Relaxed structures from a DFT study of CH3C(CH2)(CH3)N adsorbed on Si-terminated hexagonal MoSi2(10-11)

They can include metastable forms and reference structures, such as a clean host or a free molecule. Learned potentials proposed many of the starting structures, and made any amorphous part.

A slab (C4H8Mo18NSi42), relaxed in rev-vdW-DF2 with the first 27 atoms held:
73
Lattice="10.3614 0 0 -1.1248 10.3002 0 0 0 25" pbc="T T F"
Si 4.466 0.665 6
Si 9.451 2.389 6.018
Si 7.545 4.098 6
Si 2.169 5.822 6.018
Si 0.262 7.532 6
Si 5.248 9.255 6.018
Si 1.502 1.751 6.596
Si 4.58 5.184 6.596
Si 7.659 8.617 6.596
Si 7.383 1.099 7.139
Mo 5.476 2.832 7.148
Si 0.1 4.532 7.139
Mo 8.555 6.265 7.148
Si 3.179 7.965 7.139
Mo 1.273 9.699 7.148
Mo 9.818 0.487 7.717
Mo 2.536 3.92 7.717
Mo 5.614 7.354 7.717
Si 3.408 1.566 8.296
Mo 8.417 3.292 8.287
Si 6.487 4.999 8.296
Mo 1.134 6.726 8.287
Si -0.796 8.433 8.296
Mo 4.213 10.159 8.287
Si 0.491 2.657 8.839
Si 3.57 6.09 8.839
Si 6.649 9.524 8.839
Si 1.387 0.348 9.386
Si 6.351 2.122 9.427
Si 4.462 3.809 9.385
Si 9.433 5.525 9.421
Si 7.556 7.234 9.377
Si 2.166 8.976 9.417
Si 8.768 1.466 10.045
Si 1.465 4.892 10.032
Si 4.562 8.321 10.037
Mo 2.346 2.528 10.483
Mo 5.442 5.994 10.491
Si 0.102 7.662 10.5
Si 4.295 0.802 10.642
Si 7.358 4.262 10.563
Mo 8.488 9.399 10.57
Mo 6.727 0.188 11.083
Mo 9.768 3.623 11.127
Mo 2.52 7.01 11.163
Mo 5.259 3.074 11.628
Mo 8.342 6.48 11.637
Mo 1.121 9.89 11.629
Si 3.191 4.525 11.815
Si 6.399 8.107 11.794
Si 0.375 1.258 11.856
Si 7.672 2.439 12.241
Si 0.403 5.773 12.218
Si 3.509 9.07 12.24
Si 8.74 0.277 12.728
Si -0.64 8.378 12.709
Si 3.187 1.748 12.829
Si 6.403 5.16 12.836
Si 4.324 6.335 12.841
Si 1.352 3.392 12.914
N 5.21 9.11 12.944
H 6.044 1.243 14.22
C 5.603 9.466 14.372
C 7.112 9.808 14.401
H 7.706 8.9 14.594
H 4.824 0.109 14.846
C 5.898 0.356 14.85
H 5.924 7.397 15.009
H 8.453 0.216 15.216
H 4.269 8.005 15.31
C 5.337 8.278 15.304
H 6.182 0.611 15.882
H 5.624 8.555 16.33

A slab (C4H8Mo18NSi42), relaxed in rev-vdW-DF2 with the first 27 atoms held:
73
Lattice="10.3614 0 0 -1.1248 10.3002 0 0 0 25" pbc="T T F"
Si 4.466 0.665 6
Si 9.451 2.389 6.018
Si 7.545 4.098 6
Si 2.169 5.822 6.018
Si 0.262 7.532 6
Si 5.248 9.255 6.018
Si 1.502 1.751 6.596
Si 4.58 5.184 6.596
Si 7.659 8.617 6.596
Si 7.383 1.099 7.139
Mo 5.476 2.832 7.148
Si 0.1 4.532 7.139
Mo 8.555 6.265 7.148
Si 3.179 7.965 7.139
Mo 1.273 9.699 7.148
Mo 9.818 0.487 7.717
Mo 2.536 3.92 7.717
Mo 5.614 7.354 7.717
Si 3.408 1.566 8.296
Mo 8.417 3.292 8.287
Si 6.487 4.999 8.296
Mo 1.134 6.726 8.287
Si -0.796 8.433 8.296
Mo 4.213 10.159 8.287
Si 0.491 2.657 8.839
Si 3.57 6.09 8.839
Si 6.649 9.524 8.839
Si 1.377 0.375 9.375
Si 6.35 2.082 9.428
Si 4.475 3.802 9.375
Si 9.451 5.536 9.436
Si 7.541 7.222 9.396
Si 2.163 9.018 9.398
Si 8.762 1.464 10.057
Si 1.489 4.898 10.069
Si 4.572 8.346 10.063
Mo 2.337 2.565 10.492
Si 7.389 4.239 10.497
Mo 8.505 9.409 10.471
Si 4.279 0.84 10.601
Mo 5.422 5.978 10.56
Si 0.057 7.699 10.605
Mo 2.478 7.138 11.001
Mo 6.714 0.179 11.178
Mo 9.812 3.575 11.21
Mo 5.238 3.053 11.633
Mo 8.381 6.472 11.645
Mo 1.067 9.93 11.601
Si 0.245 1.185 11.79
Si 3.324 4.723 11.817
Si 6.448 8.075 11.879
Si 7.679 2.358 12.22
Si 0.513 5.717 12.22
Si 3.454 9.229 12.24
Si 6.676 4.905 12.722
Si 3.199 1.729 12.832
Si 4.341 7.013 12.762
Si 9.404 8.608 12.825
Si 7.608 10.233 12.845
Si 1.338 3.246 12.93
N 2.045 4.944 13.247
H 1.51 7.454 14.299
C 3.958 6.146 14.434
H 4.708 5.355 14.604
C 2.529 5.534 14.571
C 1.538 6.614 15.012
H 0.522 6.197 15.102
H 4.101 6.887 15.239
H 3.256 3.615 15.324
C 2.582 4.428 15.631
H 1.582 4.001 15.809
H 1.828 7.013 15.996
H 2.953 4.849 16.578

A slab (C4H8Mo18NSi42), relaxed in rev-vdW-DF2 with the first 27 atoms held:
73
Lattice="10.3614 0 0 -1.1248 10.3002 0 0 0 25" pbc="T T F"
Si 4.466 0.665 6
Si 9.451 2.389 6.018
Si 7.545 4.098 6
Si 2.169 5.822 6.018
Si 0.262 7.532 6
Si 5.248 9.255 6.018
Si 1.502 1.751 6.596
Si 4.58 5.184 6.596
Si 7.659 8.617 6.596
Si 7.383 1.099 7.139
Mo 5.476 2.832 7.148
Si 0.1 4.532 7.139
Mo 8.555 6.265 7.148
Si 3.179 7.965 7.139
Mo 1.273 9.699 7.148
Mo 9.818 0.487 7.717
Mo 2.536 3.92 7.717
Mo 5.614 7.354 7.717
Si 3.408 1.566 8.296
Mo 8.417 3.292 8.287
Si 6.487 4.999 8.296
Mo 1.134 6.726 8.287
Si -0.796 8.433 8.296
Mo 4.213 10.159 8.287
Si 0.491 2.657 8.839
Si 3.57 6.09 8.839
Si 6.649 9.524 8.839
Si 1.387 0.367 9.371
Si 6.359 2.099 9.427
Si 4.464 3.803 9.365
Si 9.439 5.519 9.413
Si 7.552 7.246 9.386
Si 2.176 8.98 9.42
Si 8.744 1.467 10.129
Si 1.494 4.902 10.065
Si 4.569 8.358 10.062
Mo 2.343 2.547 10.478
Si 7.353 4.3 10.54
Mo 5.416 5.999 10.486
Si 0.096 7.663 10.487
Si 4.293 0.841 10.584
Mo 8.511 9.413 10.557
Mo 6.679 0.2 11.231
Mo 9.782 3.605 11.177
Mo 2.504 7.047 11.18
Mo 5.257 3.072 11.576
Mo 8.353 6.455 11.625
Mo 1.098 9.902 11.614
Si 0.399 1.307 11.762
Si 3.38 4.699 11.827
Si 6.377 8.033 11.801
Si 0.427 5.772 12.219
Si 3.464 9.24 12.207
Si 7.624 2.513 12.263
Si 3.262 1.732 12.819
Si 6.303 5.138 12.812
Si -0.517 8.261 12.751
Si 7.675 9.92 12.834
Si 1.498 3.408 12.857
Si 4.532 6.834 12.883
N 7.74 1.004 13.182
H 4.615 9.952 14.592
C 7.643 0.689 14.677
C 7.379 9.686 14.704
H 5.613 1.387 14.992
H 6.834 8.773 14.975
C 6.214 0.477 15.144
H 9.348 1.988 15.073
H 7.758 2.77 15.3
H 8.282 9.774 15.324
C 8.319 1.831 15.434
H 6.208 0.22 16.215
H 8.356 1.599 16.509

A slab (C4H8Mo18NSi42), relaxed in rev-vdW-DF2 with the first 27 atoms held:
73
Lattice="10.3614 0 0 -1.1248 10.3002 0 0 0 25" pbc="T T F"
Si 4.466 0.665 6
Si 9.451 2.389 6.018
Si 7.545 4.098 6
Si 2.169 5.822 6.018
Si 0.262 7.532 6
Si 5.248 9.255 6.018
Si 1.502 1.751 6.596
Si 4.58 5.184 6.596
Si 7.659 8.617 6.596
Si 7.383 1.099 7.139
Mo 5.476 2.832 7.148
Si 0.1 4.532 7.139
Mo 8.555 6.265 7.148
Si 3.179 7.965 7.139
Mo 1.273 9.699 7.148
Mo 9.818 0.487 7.717
Mo 2.536 3.92 7.717
Mo 5.614 7.354 7.717
Si 3.408 1.566 8.296
Mo 8.417 3.292 8.287
Si 6.487 4.999 8.296
Mo 1.134 6.726 8.287
Si -0.796 8.433 8.296
Mo 4.213 10.159 8.287
Si 0.491 2.657 8.839
Si 3.57 6.09 8.839
Si 6.649 9.524 8.839
Si 1.394 0.349 9.419
Si 6.357 2.102 9.421
Si 4.461 3.801 9.369
Si 9.439 5.529 9.419
Si 7.551 7.239 9.352
Si 2.164 8.979 9.421
Si 4.567 8.341 10.04
Si 8.76 1.491 10.081
Si 1.481 4.911 10.115
Mo 2.32 2.536 10.492
Mo 5.411 5.989 10.483
Mo 8.541 9.423 10.476
Si 4.268 0.828 10.604
Si 7.341 4.259 10.565
Si 0.064 7.635 10.596
Mo 2.54 7.066 11.09
Mo 6.724 0.192 11.156
Mo 9.78 3.659 11.213
Mo 5.252 3.054 11.602
Mo 8.289 6.473 11.572
Si 0.294 1.313 11.778
Si 6.394 8.12 11.805
Mo 1.099 9.857 11.774
Si 3.389 4.718 11.856
Si 3.53 9.237 12.204
Si 7.637 2.45 12.258
Si 0.301 5.919 12.434
Si 8.708 0.085 12.826
Si 3.268 1.766 12.828
Si 1.48 3.439 12.831
Si 6.297 5.141 12.828
Si 4.549 6.855 12.837
Si 8.975 8.475 12.814
N 0.234 8.851 13.361
C 0.877 6.524 14.19
H 1.941 6.268 14.296
H 2.787 8.538 14.537
C 0.654 8.043 14.552
H 0.326 5.894 14.913
H 8.95 7.671 15.218
C 1.912 8.623 15.197
H 1.764 9.687 15.44
C -0.483 8.141 15.591
H -0.696 9.194 15.829
H 2.144 8.073 16.121
H -0.198 7.615 16.514

A slab (C4H8Mo18NSi42), relaxed in rev-vdW-DF2 with the first 27 atoms held:
73
Lattice="10.3614 0 0 -1.1248 10.3002 0 0 0 25" pbc="T T F"
Si 4.466 0.665 6
Si 9.451 2.389 6.018
Si 7.545 4.098 6
Si 2.169 5.822 6.018
Si 0.262 7.532 6
Si 5.248 9.255 6.018
Si 1.502 1.751 6.596
Si 4.58 5.184 6.596
Si 7.659 8.617 6.596
Si 7.383 1.099 7.139
Mo 5.476 2.832 7.148
Si 0.1 4.532 7.139
Mo 8.555 6.265 7.148
Si 3.179 7.965 7.139
Mo 1.273 9.699 7.148
Mo 9.818 0.487 7.717
Mo 2.536 3.92 7.717
Mo 5.614 7.354 7.717
Si 3.408 1.566 8.296
Mo 8.417 3.292 8.287
Si 6.487 4.999 8.296
Mo 1.134 6.726 8.287
Si -0.796 8.433 8.296
Mo 4.213 10.159 8.287
Si 0.491 2.657 8.839
Si 3.57 6.09 8.839
Si 6.649 9.524 8.839
Si 1.385 0.376 9.376
Si 6.361 2.101 9.434
Si 4.473 3.806 9.364
Si 9.452 5.537 9.435
Si 7.556 7.231 9.367
Si 2.158 8.99 9.426
Si 8.767 1.484 10.097
Si 1.493 4.91 10.077
Si 4.545 8.322 10.117
Mo 2.346 2.56 10.474
Mo 5.451 5.958 10.457
Mo 8.505 9.425 10.469
Si 4.289 0.848 10.592
Si 7.376 4.265 10.585
Si 0.089 7.711 10.587
Mo 6.724 0.161 11.23
Mo 9.798 3.613 11.176
Mo 2.486 7.069 11.171
Mo 5.271 3.061 11.611
Mo 8.346 6.5 11.636
Mo 1.067 9.938 11.618
Si 6.51 8.144 11.689
Si 0.338 1.289 11.84
Si 3.408 4.731 11.769
Si 0.366 5.857 12.242
Si 7.649 2.457 12.263
Si 3.444 9.321 12.273
Si 3.23 1.729 12.824
Si 1.589 3.501 12.84
Si 6.257 5.388 12.825
Si 9.418 8.614 12.824
Si 7.651 10.282 12.819
Si 3.524 6.938 13.399
N 5.059 6.249 13.845
C 4.868 6.427 15.33
C 3.418 7.019 15.298
H 5.819 8.382 15.354
H 4.212 4.373 15.612
H 2.665 6.349 15.738
H 6.915 7.031 15.731
H 3.319 8.016 15.747
H 5.947 4.638 15.924
C 5.894 7.416 15.878
C 4.942 5.077 16.039
H 5.734 7.586 16.953
H 4.737 5.194 17.113
